Relaxed structures from a DFT study of these cases:
- bis(ethylcyclopentadienyl)ruthenium adsorbed on a full inhibitor layer of ethanol (bound by EtOH + OH* → C2H5O* + H2O; 5.4 per nm²) on amorphous Al2O3 with 7.2 OH per nm²
- the reaction O-H* + Ru(EtCp)2 → O-Ru(EtCp)* + EtCpH (Ru(EtCp)2 = bis(ethylcyclopentadienyl)ruthenium) at a full inhibitor layer of ethanol (bound by EtOH + OH* → C2H5O* + H2O; 5.4 per nm²) on amorphous Al2O3 with 7.2 OH per nm²
- the reaction [C2H5O]* + Ru(EtCp)2 → EtCp* + [C2H5O]Ru(EtCp) (Ru(EtCp)2 = bis(ethylcyclopentadienyl)ruthenium) at a full inhibitor layer of ethanol (bound by EtOH + OH* → C2H5O* + H2O; 5.4 per nm²) on amorphous Al2O3 with 7.2 OH per nm²
- bis(ethylcyclopentadienyl)ruthenium adsorbed on a full inhibitor layer of ethanol (bound by EtOH + OH* → C2H5O* + H2O; 5.4 per nm²), less one molecule per cell, on amorphous Al2O3 with 7.2 OH per nm²
- the reaction [C2H5O]* + Ru(EtCp)2 → EtCp* + [C2H5O]Ru(EtCp) (Ru(EtCp)2 = bis(ethylcyclopentadienyl)ruthenium) at a full inhibitor layer of ethanol (bound by EtOH + OH* → C2H5O* + H2O; 5.4 per nm²), less one molecule per cell, on amorphous Al2O3 with 7.2 OH per nm²
- the reaction O-H* + Ru(EtCp)2 → O-Ru(EtCp)* + EtCpH (Ru(EtCp)2 = bis(ethylcyclopentadienyl)ruthenium) at a full inhibitor layer of ethanol (bound by EtOH + OH* → C2H5O* + H2O; 5.4 per nm²), less one molecule per cell, on amorphous Al2O3 with 7.2 OH per nm²

They can include metastable forms and reference structures, such as a clean host or a free molecule. Learned potentials proposed many of the starting structures, and made any amorphous part.

A slab (Al36C19H46O61Ru), relaxed in r2SCAN+rVV10 with the first 52 atoms held:
163
Lattice="10.3634 0 0 -0.0736 10.699 0 0 0 32.5" pbc="T T F"
H 0.559 4.656 6
H 9.607 0.713 6.199
H 5.632 10.403 6.731
O 0.467 5.129 6.829
O 9.748 10.666 6.761
H 9.216 6.821 7.071
O 5.081 10.394 7.52
H 5.85 3.325 7.611
H 1.074 0.032 7.696
O 8.667 6.339 7.703
O 9.895 2.857 7.856
O 7.309 9.059 7.923
O 7.394 1.112 8.008
O 5.21 2.731 8.013
O 2.407 3.369 8.13
Al 9.449 4.684 8.081
Al 1.776 5.05 8.104
O 2.843 6.349 8.106
Al 8.641 10.293 8.097
O 1.708 0.529 8.281
Al 1.059 2.227 8.485
Al 5.694 1.061 8.626
O 7.882 4.029 8.639
O 9.609 8.793 8.656
Al 8.473 2.212 8.85
Al 5.698 9.097 8.78
Al 8.071 7.672 8.858
O 3.776 9.044 9.201
Al 3.864 3.176 9.336
O 0.419 4.942 9.326
O 9.387 0.712 9.424
Al 3.141 7.388 9.432
O 4.031 1.361 9.509
O 6.329 7.542 9.528
Al 2.936 10.63 9.5
O 5.972 10.427 9.972
Al 6.879 4.149 10.114
O 0.801 2.328 10.245
O 5.134 4.168 10.174
Al 10.305 8.272 10.16
O 1.593 7.613 10.329
O 9.011 7.104 10.36
O 7.605 2.534 10.503
O 2.728 4.054 10.619
Al 0.226 0.58 10.739
O 4.096 6.629 10.674
Al 0.954 4.024 10.781
O 1.936 10.629 10.955
O 7.274 5.504 11.122
Al 5.875 6.843 11.183
O 9.971 9.604 11.252
Al 4.009 4.947 11.604
Al 5.868 10.113 11.643
Al 8.883 5.922 11.716
O 10.1 4.589 11.968
Al 7.996 1.819 12.096
Al 2.008 7.309 12.093
O 9.711 1.29 12.215
O 6.384 8.457 12.215
O 2.462 5.647 12.527
O 4.363 10.559 12.518
O 6.853 0.557 12.574
O 5.259 5.939 12.588
Al 2.524 10.413 12.692
O 4.453 3.595 12.804
O 0.352 7.503 12.784
Al 10.091 9.174 12.911
O 2.785 8.566 13.067
O 7.566 3.106 13.177
O 2.286 1.462 13.358
O 8.647 5.955 13.501
O 0.885 10.264 13.541
Al 0.34 1.25 13.752
Al 3.501 2.554 13.828
Al 5.989 3.357 13.788
Al 9.764 4.442 13.87
Al 7.128 8.545 13.901
Al 5.365 0.239 14.02
O 8.872 8.682 14.042
Al 2.304 5.403 14.25
O 0.124 2.907 14.339
Al 5.193 6.159 14.275
O 5.05 1.907 14.498
O 0.634 5.583 14.613
O 3.552 6.564 14.732
Al 10.189 7.224 14.655
O 6.523 7.168 14.788
O 6.616 10.026 14.779
O 2.875 3.841 14.934
O 6.061 4.743 14.906
Al 2.924 8.292 14.932
Al 7.692 5.685 15.039
O 3.946 9.914 15.004
O 9.435 0.834 15.05
O 8.657 4.231 15.381
O 1.215 8.084 15.484
Al 8.026 0.044 15.738
Al 9.224 2.576 15.75
O 8.909 6.806 15.911
H 4.163 9.929 15.949
H 1.581 2.872 16.245
O 7.574 1.726 16.279
C 2.343 3.643 16.284
H 1.948 0.905 16.601
H 6.225 3.216 16.626
H 1.817 4.562 16.553
O 3.508 8.112 16.765
H 5.663 1.596 16.975
H 3.883 2.36 17.04
H 3.102 6.101 17.037
H 4.808 6.541 16.988
O 8.059 9.628 17.042
C 6.521 2.264 17.07
O 10.068 2.577 17.276
C 3.432 3.324 17.266
H 4.216 4.083 17.263
C 9.173 6.682 17.303
H 9.888 0.039 17.361
C 3.823 6.86 17.359
C 1.734 0.318 17.482
H 9.948 5.924 17.458
Ru 1.716 8.961 17.458
H 7.536 5.318 17.656
H 9.545 7.648 17.662
H 7.121 7.043 17.821
C 0.365 10.556 17.877
C 7.891 6.294 18.011
H 5.701 8.883 17.956
H 5.759 10.635 18.08
H 0.714 4.112 18.213
H 2.995 3.261 18.266
C 10.229 3.42 18.363
C 7.661 9.674 18.374
H 3.753 0.032 18.451
C 6.864 2.47 18.528
H 9.357 4.075 18.506
C 6.152 9.71 18.507
C 2.611 10.564 18.463
H 7.694 3.164 18.645
C 3.845 6.87 18.872
H 8.04 8.781 18.892
H 8.107 10.535 18.896
H 7.129 1.54 19.027
H 5.992 2.894 19.036
C 0.531 9.771 19.039
H 8.038 6.205 19.09
H 4.154 5.882 19.226
H 2.853 7.084 19.273
H 4.541 7.608 19.267
C 1.919 9.778 19.433
H 1.021 2.047 19.575
C 0.112 2.646 19.65
H 10.113 9.239 19.563
H 5.834 9.662 19.553
H 9.647 1.963 19.85
H 0.213 3.333 20.495
H 3.522 9.083 20.653
C 2.453 9.287 20.737
H 1.971 8.343 21.008
H 2.781 0.565 21.598
C 2.209 10.323 21.838
H 1.144 10.533 21.944
H 2.587 9.972 22.8

A slab (Al36C24H52O61Ru), relaxed in r2SCAN+rVV10 with the first 52 atoms held:
174
Lattice="10.3634 0 0 -0.0736 10.699 0 0 0 30" pbc="T T F"
H 0.559 4.656 6
H 9.607 0.713 6.199
H 5.632 10.403 6.731
O 0.467 5.129 6.829
O 9.748 10.666 6.761
H 9.216 6.821 7.071
O 5.081 10.394 7.52
H 5.85 3.325 7.611
H 1.074 0.032 7.696
O 8.667 6.339 7.703
O 9.895 2.857 7.856
O 7.309 9.059 7.923
O 7.394 1.112 8.008
O 5.21 2.731 8.013
O 2.407 3.369 8.13
Al 9.449 4.684 8.081
Al 1.776 5.05 8.104
O 2.843 6.349 8.106
Al 8.641 10.293 8.097
O 1.708 0.529 8.281
Al 1.059 2.227 8.485
Al 5.694 1.061 8.626
O 7.882 4.029 8.639
O 9.609 8.793 8.656
Al 8.473 2.212 8.85
Al 5.698 9.097 8.78
Al 8.071 7.672 8.858
O 3.776 9.044 9.201
Al 3.864 3.176 9.336
O 0.419 4.942 9.326
O 9.387 0.712 9.424
Al 3.141 7.388 9.432
O 4.031 1.361 9.509
O 6.329 7.542 9.528
Al 2.936 10.63 9.5
O 5.972 10.427 9.972
Al 6.879 4.149 10.114
O 0.801 2.328 10.245
O 5.134 4.168 10.174
Al 10.305 8.272 10.16
O 1.593 7.613 10.329
O 9.011 7.104 10.36
O 7.605 2.534 10.503
O 2.728 4.054 10.619
Al 0.226 0.58 10.739
O 4.096 6.629 10.674
Al 0.954 4.024 10.781
O 1.936 10.629 10.955
O 7.274 5.504 11.122
Al 5.875 6.843 11.183
O 9.971 9.604 11.252
Al 4.009 4.947 11.604
Al 5.875 10.121 11.637
Al 8.897 5.928 11.706
O 10.08 4.569 11.96
Al 8.005 1.818 12.095
Al 2.001 7.267 12.081
O 9.718 1.299 12.2
O 6.361 8.455 12.194
O 4.379 10.568 12.486
O 6.867 0.55 12.592
O 2.491 5.637 12.597
O 5.228 5.981 12.629
O 0.294 7.428 12.67
Al 2.55 10.418 12.68
O 4.514 3.583 12.752
Al 10.121 9.142 12.903
O 2.747 8.544 13.049
O 7.599 3.118 13.178
O 2.292 1.477 13.293
O 8.638 5.934 13.517
O 0.903 10.259 13.525
Al 0.367 1.247 13.719
Al 3.529 2.555 13.75
Al 6.011 3.366 13.798
Al 9.714 4.36 13.848
Al 7.08 8.523 13.867
O 8.827 8.612 13.935
Al 5.386 0.249 14.018
O 0.132 2.88 14.339
Al 2.274 5.401 14.331
Al 5.131 6.179 14.333
O 5.066 1.924 14.481
Al 9.957 7.051 14.45
O 0.58 5.53 14.59
O 6.5 7.166 14.806
O 6.622 9.989 14.8
O 2.896 3.809 14.89
O 6.024 4.743 14.93
O 3.488 6.616 14.896
Al 2.835 8.389 14.916
O 3.901 10.016 14.877
O 9.441 0.805 14.976
Al 7.647 5.649 15.114
O 0.973 8.087 15.156
O 8.628 4.183 15.371
Al 9.219 2.514 15.723
Al 8.017 10.671 15.7
O 8.862 6.79 15.938
H 3.899 10.091 15.85
H 0.749 8.55 15.972
H 2.887 2.207 16.202
C 2.581 3.26 16.217
O 7.58 1.616 16.285
H 1.503 3.279 16.348
H 8.536 7.644 16.294
O 2.99 8.725 16.665
O 8.445 9.429 16.843
H 4.988 1.037 16.936
H 4.401 4.013 17.099
H 6.419 3.038 17.192
O 10.038 2.531 17.267
C 3.325 4.02 17.28
H 2.991 5.059 17.319
H -0.033 10.199 17.287
C 6.825 2.047 17.419
H 1.648 7.442 17.597
C 5.717 1.07 17.748
H 0.368 4.438 17.711
C 2.64 7.908 17.745
C 9.541 9.575 17.737
H 3.353 7.078 17.83
H 6.114 0.063 17.915
H 9.97 8.578 17.919
H 5.632 7.712 17.962
C 10.066 3.652 18.112
H 9.076 4.126 18.18
H 7.509 2.158 18.269
H 3.127 3.568 18.255
H 8.238 7.308 18.533
C 6.03 6.939 18.606
H 5.192 1.377 18.655
H 8.838 0.513 18.888
C 7.412 6.727 18.909
C 2.64 8.709 19.032
H 1.935 9.54 18.959
C 9.103 10.187 19.052
H 3.638 9.113 19.217
H 4.205 5.843 19.324
C 5.279 5.953 19.324
H 1.154 2.765 19.439
C 0.176 3.251 19.497
H 8.292 9.595 19.482
C 7.506 5.615 19.801
H 9.935 10.219 19.761
H 2.359 8.083 19.883
H 9.847 2.538 19.951
H 5.623 3.083 20.148
C 6.186 5.121 20.057
H 0.263 4.121 20.155
H 8.419 5.216 20.215
C 5.815 3.907 20.85
Ru 6.344 7.192 20.755
H 6.203 10.117 20.798
H 7.805 3.198 21.342
H 4.864 4.088 21.362
C 6.205 9.259 21.454
H 4.034 8.756 21.62
C 6.877 3.469 21.849
H 3.378 5.957 21.769
C 5.054 8.536 21.892
H 8.38 8.957 21.895
C 7.356 8.645 22.033
H 6.546 2.599 22.418
H 7.105 4.277 22.548
C 5.482 7.467 22.744
C 3.252 6.272 22.808
H 2.659 7.188 22.806
C 6.911 7.542 22.824
H 2.677 5.509 23.335
H 7.542 6.873 23.391
C 4.607 6.493 23.469
H 5.139 5.541 23.56
H 4.453 6.851 24.495

A slab (Al36C24H52O61Ru), relaxed in r2SCAN+rVV10 with the first 52 atoms held:
174
Lattice="10.3634 0 0 -0.0736 10.699 0 0 0 30" pbc="T T F"
H 0.559 4.656 6
H 9.607 0.713 6.199
H 5.632 10.403 6.731
O 0.467 5.129 6.829
O 9.748 10.666 6.761
H 9.216 6.821 7.071
O 5.081 10.394 7.52
H 5.85 3.325 7.611
H 1.074 0.032 7.696
O 8.667 6.339 7.703
O 9.895 2.857 7.856
O 7.309 9.059 7.923
O 7.394 1.112 8.008
O 5.21 2.731 8.013
O 2.407 3.369 8.13
Al 9.449 4.684 8.081
Al 1.776 5.05 8.104
O 2.843 6.349 8.106
Al 8.641 10.293 8.097
O 1.708 0.529 8.281
Al 1.059 2.227 8.485
Al 5.694 1.061 8.626
O 7.882 4.029 8.639
O 9.609 8.793 8.656
Al 8.473 2.212 8.85
Al 5.698 9.097 8.78
Al 8.071 7.672 8.858
O 3.776 9.044 9.201
Al 3.864 3.176 9.336
O 0.419 4.942 9.326
O 9.387 0.712 9.424
Al 3.141 7.388 9.432
O 4.031 1.361 9.509
O 6.329 7.542 9.528
Al 2.936 10.63 9.5
O 5.972 10.427 9.972
Al 6.879 4.149 10.114
O 0.801 2.328 10.245
O 5.134 4.168 10.174
Al 10.305 8.272 10.16
O 1.593 7.613 10.329
O 9.011 7.104 10.36
O 7.605 2.534 10.503
O 2.728 4.054 10.619
Al 0.226 0.58 10.739
O 4.096 6.629 10.674
Al 0.954 4.024 10.781
O 1.936 10.629 10.955
O 7.274 5.504 11.122
Al 5.875 6.843 11.183
O 9.971 9.604 11.252
Al 4.009 4.947 11.604
Al 5.873 10.122 11.639
Al 8.897 5.929 11.704
O 10.08 4.568 11.959
Al 8.005 1.816 12.094
Al 2.002 7.268 12.083
O 9.719 1.297 12.203
O 6.36 8.456 12.193
O 4.379 10.563 12.497
O 6.868 0.55 12.591
O 2.493 5.638 12.599
O 5.227 5.981 12.627
O 4.515 3.58 12.747
O 0.293 7.427 12.666
Al 2.548 10.413 12.68
Al 10.121 9.14 12.902
O 2.745 8.542 13.059
O 7.6 3.116 13.178
O 2.293 1.471 13.298
O 8.638 5.936 13.514
O 0.902 10.257 13.523
Al 0.371 1.245 13.722
Al 3.53 2.553 13.747
Al 6.011 3.362 13.795
Al 9.714 4.36 13.845
Al 7.082 8.524 13.865
O 8.828 8.611 13.936
Al 5.385 0.243 14.029
O 0.131 2.88 14.337
Al 2.273 5.401 14.333
Al 5.128 6.18 14.33
Al 9.955 7.048 14.447
O 5.064 1.92 14.479
O 0.578 5.528 14.589
O 6.501 7.165 14.799
O 6.631 9.99 14.801
O 2.894 3.807 14.881
O 6.021 4.742 14.924
O 3.487 6.615 14.904
Al 2.828 8.385 14.934
O 3.916 9.992 14.902
O 9.461 0.802 14.992
Al 7.645 5.651 15.106
O 0.965 8.084 15.153
O 8.627 4.187 15.366
Al 9.22 2.521 15.722
Al 8.026 10.675 15.701
O 8.861 6.788 15.938
H 3.917 10.076 15.874
H 0.73 8.546 15.966
H 2.889 2.2 16.186
C 2.591 3.255 16.211
O 7.583 1.621 16.267
H 8.541 7.645 16.29
H 1.515 3.281 16.352
O 2.953 8.717 16.689
O 8.422 9.425 16.843
H 4.949 1.132 16.943
H 4.427 3.995 17.065
H 6.452 3.074 17.159
O 10.03 2.564 17.269
C 3.354 4.001 17.268
H 3.02 5.039 17.329
C 6.831 2.076 17.396
H 0.036 9.795 17.375
H 6.762 5.399 17.501
H 6.689 7.979 17.58
C 5.693 1.143 17.742
H 0.391 4.468 17.672
H 5.115 7.209 17.727
H 1.465 7.645 17.67
C 2.514 7.97 17.786
C 9.442 9.477 17.825
H 6.052 0.123 17.907
H 3.098 7.042 17.878
C 10.112 3.684 18.111
H 7.514 2.174 18.245
H 3.184 3.54 18.242
H 9.126 4.163 18.233
C 6.087 7.326 18.211
H 9.582 8.46 18.215
C 6.765 5.981 18.44
H 9.199 0.762 18.586
H 5.204 1.484 18.657
H 7.821 6.121 18.685
H 2.044 9.682 19.011
C 9.108 10.433 18.952
C 2.652 8.775 19.064
H 5.923 7.83 19.168
H 3.694 9.074 19.204
H 1.246 2.754 19.348
H 8.122 10.204 19.364
C 0.296 3.28 19.468
C 6.113 5.141 19.493
H 4.03 5.963 19.604
H 9.845 10.351 19.755
C 4.754 5.236 19.941
H 2.338 8.194 19.935
H 9.973 2.601 19.98
H 7.739 3.728 20.109
H 0.459 4.154 20.104
C 6.713 4.051 20.206
H -0.042 7.269 20.217
H 8.009 8.102 20.354
H 9.241 5.892 20.479
C 4.518 4.211 20.907
C 9.63 6.809 20.926
C 5.731 3.476 21.072
C 8.493 7.761 21.273
H 3.587 4.028 21.423
Ru 6.075 5.558 21.634
H 5.883 2.639 21.737
H 5.66 8.44 21.746
H 8.902 8.661 21.748
H 10.203 6.53 21.812
C 7.453 7.166 22.168
C 6.102 7.627 22.303
C 7.617 6.078 23.085
H 8.519 5.504 23.227
C 5.445 6.832 23.291
H 4.421 6.937 23.613
C 6.383 5.87 23.773
H 6.195 5.118 24.523

A slab (Al36C24H52O61Ru), relaxed in r2SCAN+rVV10 with the first 52 atoms held:
174
Lattice="10.3634 0 0 -0.0736 10.699 0 0 0 30" pbc="T T F"
H 0.559 4.656 6
H 9.607 0.713 6.199
H 5.632 10.403 6.731
O 0.467 5.129 6.829
O 9.748 10.666 6.761
H 9.216 6.821 7.071
O 5.081 10.394 7.52
H 5.85 3.325 7.611
H 1.074 0.032 7.696
O 8.667 6.339 7.703
O 9.895 2.857 7.856
O 7.309 9.059 7.923
O 7.394 1.112 8.008
O 5.21 2.731 8.013
O 2.407 3.369 8.13
Al 9.449 4.684 8.081
Al 1.776 5.05 8.104
O 2.843 6.349 8.106
Al 8.641 10.293 8.097
O 1.708 0.529 8.281
Al 1.059 2.227 8.485
Al 5.694 1.061 8.626
O 7.882 4.029 8.639
O 9.609 8.793 8.656
Al 8.473 2.212 8.85
Al 5.698 9.097 8.78
Al 8.071 7.672 8.858
O 3.776 9.044 9.201
Al 3.864 3.176 9.336
O 0.419 4.942 9.326
O 9.387 0.712 9.424
Al 3.141 7.388 9.432
O 4.031 1.361 9.509
O 6.329 7.542 9.528
Al 2.936 10.63 9.5
O 5.972 10.427 9.972
Al 6.879 4.149 10.114
O 0.801 2.328 10.245
O 5.134 4.168 10.174
Al 10.305 8.272 10.16
O 1.593 7.613 10.329
O 9.011 7.104 10.36
O 7.605 2.534 10.503
O 2.728 4.054 10.619
Al 0.226 0.58 10.739
O 4.096 6.629 10.674
Al 0.954 4.024 10.781
O 1.936 10.629 10.955
O 7.274 5.504 11.122
Al 5.875 6.843 11.183
O 9.971 9.604 11.252
Al 4.009 4.947 11.604
Al 5.875 10.122 11.639
Al 8.898 5.93 11.705
O 10.081 4.569 11.959
Al 8.006 1.817 12.094
Al 2.001 7.267 12.083
O 9.72 1.299 12.201
O 6.36 8.455 12.193
O 4.379 10.559 12.499
O 6.87 0.549 12.59
O 2.493 5.637 12.6
O 5.226 5.981 12.627
O 4.515 3.58 12.749
O 0.29 7.424 12.663
Al 2.548 10.413 12.679
Al 10.122 9.138 12.902
O 2.744 8.542 13.058
O 7.601 3.116 13.178
O 2.294 1.472 13.298
O 8.637 5.934 13.516
O 0.903 10.258 13.521
Al 0.373 1.247 13.719
Al 3.529 2.554 13.75
Al 6.011 3.359 13.794
Al 9.715 4.361 13.846
Al 7.08 8.521 13.865
O 8.827 8.609 13.935
Al 5.384 0.241 14.03
O 0.135 2.882 14.338
Al 2.273 5.401 14.335
Al 5.127 6.179 14.33
Al 9.951 7.047 14.447
O 5.064 1.919 14.479
O 0.579 5.53 14.589
O 6.499 7.163 14.801
O 6.631 9.987 14.799
O 2.898 3.81 14.886
O 6.021 4.74 14.921
O 3.486 6.617 14.904
Al 2.824 8.386 14.933
O 3.916 9.99 14.903
O 9.461 0.803 14.983
Al 7.644 5.648 15.11
O 0.958 8.089 15.145
O 8.629 4.186 15.37
Al 9.223 2.519 15.72
Al 8.029 10.673 15.692
O 8.858 6.786 15.941
H 0.717 8.575 15.943
H 3.914 10.077 15.875
H 2.862 2.204 16.195
C 2.597 3.268 16.222
O 7.582 1.618 16.259
H 8.541 7.645 16.292
H 1.524 3.324 16.373
O 2.937 8.722 16.688
O 8.437 9.426 16.832
H 4.949 1.14 16.932
H 4.465 3.945 17.054
H 6.475 3.066 17.189
O 10.03 2.539 17.267
C 3.396 3.994 17.267
H 3.103 5.045 17.324
C 6.841 2.057 17.4
H 6.437 5.516 17.425
H 0.042 9.827 17.372
H 1.431 7.64 17.628
H 6.7 8.074 17.582
C 5.694 1.128 17.73
H 0.392 4.434 17.709
H 5.062 7.498 17.843
C 2.474 7.973 17.774
C 9.454 9.485 17.817
H 6.045 0.101 17.874
H 3.06 7.048 17.881
C 10.133 3.63 18.142
H 7.53 2.125 18.247
H 3.217 3.55 18.248
C 6.076 7.477 18.246
H 9.614 8.466 18.195
H 9.149 4.097 18.314
C 6.599 6.052 18.378
H 7.681 6.052 18.54
H 9.167 0.752 18.596
H 5.209 1.454 18.652
H 1.982 9.699 18.967
C 9.1 10.421 18.954
C 2.569 8.782 19.054
H 6.057 7.96 19.227
H 3.607 9.062 19.247
H 1.288 2.621 19.284
H 8.121 10.163 19.365
C 0.367 3.181 19.465
C 5.936 5.259 19.46
H 3.965 6.288 19.737
H 9.841 10.349 19.754
H 7.442 3.669 19.926
H 0.014 6.886 19.888
H 2.199 8.213 19.912
H 10.045 2.521 20.001
C 4.631 5.483 20.009
H 0.6 4.034 20.106
C 6.467 4.096 20.108
H 8.207 7.982 20.235
H 9.193 5.632 20.275
C 9.714 6.506 20.669
C 5.497 3.605 21.035
C 4.36 4.466 20.973
C 8.716 7.567 21.109
H 3.453 4.363 21.549
H -0.024 6.175 21.501
Ru 6.1 5.626 21.609
H 9.252 8.406 21.57
H 5.606 2.739 21.669
H 6.018 8.54 21.822
C 7.683 7.063 22.068
C 6.406 7.662 22.318
C 7.796 5.937 22.945
H 8.64 5.267 23.006
C 5.742 6.914 23.337
C 6.604 5.845 23.724
H 4.767 7.124 23.747
H 6.395 5.102 24.477

A slab (Al36C24H52O61Ru), relaxed in r2SCAN+rVV10 with the first 52 atoms held:
174
Lattice="10.3634 0 0 -0.0736 10.699 0 0 0 30" pbc="T T F"
H 0.559 4.656 6
H 9.607 0.713 6.199
H 5.632 10.403 6.731
O 0.467 5.129 6.829
O 9.748 10.666 6.761
H 9.216 6.821 7.071
O 5.081 10.394 7.52
H 5.85 3.325 7.611
H 1.074 0.032 7.696
O 8.667 6.339 7.703
O 9.895 2.857 7.856
O 7.309 9.059 7.923
O 7.394 1.112 8.008
O 5.21 2.731 8.013
O 2.407 3.369 8.13
Al 9.449 4.684 8.081
Al 1.776 5.05 8.104
O 2.843 6.349 8.106
Al 8.641 10.293 8.097
O 1.708 0.529 8.281
Al 1.059 2.227 8.485
Al 5.694 1.061 8.626
O 7.882 4.029 8.639
O 9.609 8.793 8.656
Al 8.473 2.212 8.85
Al 5.698 9.097 8.78
Al 8.071 7.672 8.858
O 3.776 9.044 9.201
Al 3.864 3.176 9.336
O 0.419 4.942 9.326
O 9.387 0.712 9.424
Al 3.141 7.388 9.432
O 4.031 1.361 9.509
O 6.329 7.542 9.528
Al 2.936 10.63 9.5
O 5.972 10.427 9.972
Al 6.879 4.149 10.114
O 0.801 2.328 10.245
O 5.134 4.168 10.174
Al 10.305 8.272 10.16
O 1.593 7.613 10.329
O 9.011 7.104 10.36
O 7.605 2.534 10.503
O 2.728 4.054 10.619
Al 0.226 0.58 10.739
O 4.096 6.629 10.674
Al 0.954 4.024 10.781
O 1.936 10.629 10.955
O 7.274 5.504 11.122
Al 5.875 6.843 11.183
O 9.971 9.604 11.252
Al 4.009 4.947 11.604
Al 5.88 10.109 11.635
Al 8.895 5.932 11.725
O 10.088 4.572 11.973
Al 7.996 1.823 12.096
Al 1.974 7.282 12.083
O 9.71 1.307 12.181
O 6.372 8.448 12.202
O 4.371 10.547 12.467
O 6.843 0.564 12.592
O 2.485 5.653 12.575
O 5.235 5.965 12.614
O 0.278 7.435 12.702
Al 2.542 10.416 12.689
O 4.496 3.585 12.757
Al 10.09 9.137 12.913
O 2.732 8.543 13.057
O 7.595 3.118 13.189
O 2.273 1.49 13.295
O 8.633 5.92 13.541
O 0.889 10.252 13.521
Al 0.342 1.232 13.696
Al 3.496 2.581 13.765
Al 6.001 3.355 13.797
Al 9.731 4.372 13.87
Al 7.072 8.507 13.893
Al 5.359 0.264 13.985
O 8.818 8.613 13.987
Al 2.284 5.455 14.301
Al 5.144 6.166 14.308
O 0.126 2.859 14.352
O 5.023 1.925 14.48
O 0.596 5.529 14.598
Al 9.922 7.06 14.55
O 6.482 7.157 14.815
O 6.549 9.973 14.785
O 3.799 10.073 14.842
O 9.349 0.765 14.876
O 2.933 3.888 14.903
O 6.024 4.73 14.927
O 3.515 6.643 14.869
Al 2.824 8.394 14.92
Al 7.653 5.651 15.156
O 0.992 8.072 15.224
O 8.654 4.161 15.424
Al 7.992 0.02 15.674
Al 9.186 2.462 15.66
H 3.662 10.324 15.768
H 1.741 1.207 15.936
O 8.862 6.717 15.984
O 7.466 1.714 16.07
H 0.925 8.199 16.181
C 2.647 3.583 16.305
H 1.565 3.634 16.43
H 2.976 2.56 16.471
H 0.695 10.575 16.495
O 2.919 8.615 16.706
C 1.402 0.692 16.837
H 4.884 1.189 16.872
H 6.338 3.191 16.882
H 0.65 5.982 16.884
H 4.974 8.763 16.977
H 4.463 4.366 17.115
H 3.138 5.546 17.084
H 5.741 6.04 17.133
O 8.077 9.79 17.097
C 6.746 2.222 17.182
O 9.917 2.259 17.242
C 3.389 4.497 17.243
H 2.269 0.251 17.333
C 4.056 8.449 17.505
C 5.647 1.296 17.646
H 4.201 7.385 17.743
C 0.677 1.636 17.781
H 6.048 0.312 17.892
Ru 8.583 5.948 17.891
C 0.409 6.032 17.938
H 7.048 8.25 17.94
H 9.969 10.068 17.878
H 7.465 2.392 17.994
C 6.427 6.105 17.959
H 1.393 2.394 18.146
C 8.991 9.671 18.148
H 10.135 3.928 18.249
H 3.118 4.242 18.271
H 9.149 8.604 18.346
C 7.064 7.287 18.436
H 5.165 1.703 18.54
H 2.196 7.063 18.496
H 3.851 10.287 18.64
H 0.389 1.076 18.682
C 0.038 4.894 18.682
H 6.505 4.011 18.762
C 6.816 5.039 18.833
C 3.942 9.215 18.815
C 1.171 6.951 18.865
H 0.787 7.976 18.931
H 8.486 0.75 19.223
H 3.062 8.894 19.375
H 4.828 9.047 19.435
C 8.496 10.373 19.401
C 7.821 6.939 19.612
H 7.514 9.995 19.696
C 7.618 5.553 19.884
C 0.526 5.057 20.049
C 1.161 6.239 20.184
H 8.412 7.615 20.214
H 9.19 10.218 20.234
H 8.321 3.788 20.847
H 0.4 4.317 20.827
C 7.999 4.8 21.112
H 2.815 7.091 21.191
C 1.771 6.833 21.407
H 5.965 4.217 21.618
H 8.844 5.289 21.598
H 1.285 7.797 21.609
C 6.812 4.731 22.077
H 6.48 5.732 22.356
H 2.218 5.004 22.48
C 1.703 5.952 22.645
H 0.669 5.724 22.912
H 7.083 4.195 22.988
H 2.169 6.443 23.5
